Relaxed crystal structures

Bi2SnSb2Se4 (P-3m1), relaxed in optB86b-vdW:
{"group": "P-3m1", "cell": {"a": 4.232, "c": 16.864}, "sites": [["Sn", "1a", 0, 0, 0], ["Se", "2d", "1/3", "2/3", 0.1031], ["Bi", "2d", "1/3", "2/3", 0.7839], ["Se", "2c", 0, 0, 0.3079], ["Sb", "2d", "1/3", "2/3", 0.4532]]}

SnSb4Se4 (P-3m1), relaxed in optB86b-vdW:
{"group": "P-3m1", "cell": {"a": 4.166, "c": 16.77}, "sites": [["Sn", "1a", 0, 0, 0], ["Se", "2d", "1/3", "2/3", 0.1054], ["Sb", "2d", "1/3", "2/3", 0.7851], ["Se", "2c", 0, 0, 0.3051], ["Sb", "2d", "1/3", "2/3", 0.4521]]}

Sb4Se3 (R-3m), relaxed in optB86b-vdW:
{"group": "R-3m", "cell": {"a": 4.156, "c": 39.654}, "sites": [["Sb", "6c", 0, 0, 0.1464], ["Sb", "6c", 0, 0, 0.2875], ["Se", "3a", 0, 0, 0], ["Se", "6c", 0, 0, 0.4176]]}

Sb2As2Se3 (R-3m), relaxed in optB86b-vdW:
{"group": "R-3m", "cell": {"a": 3.975, "c": 38.758}, "sites": [["As", "6c", 0, 0, 0.1504], ["Sb", "6c", 0, 0, 0.284], ["Se", "3a", 0, 0, 0], ["Se", "6c", 0, 0, 0.4242]]}
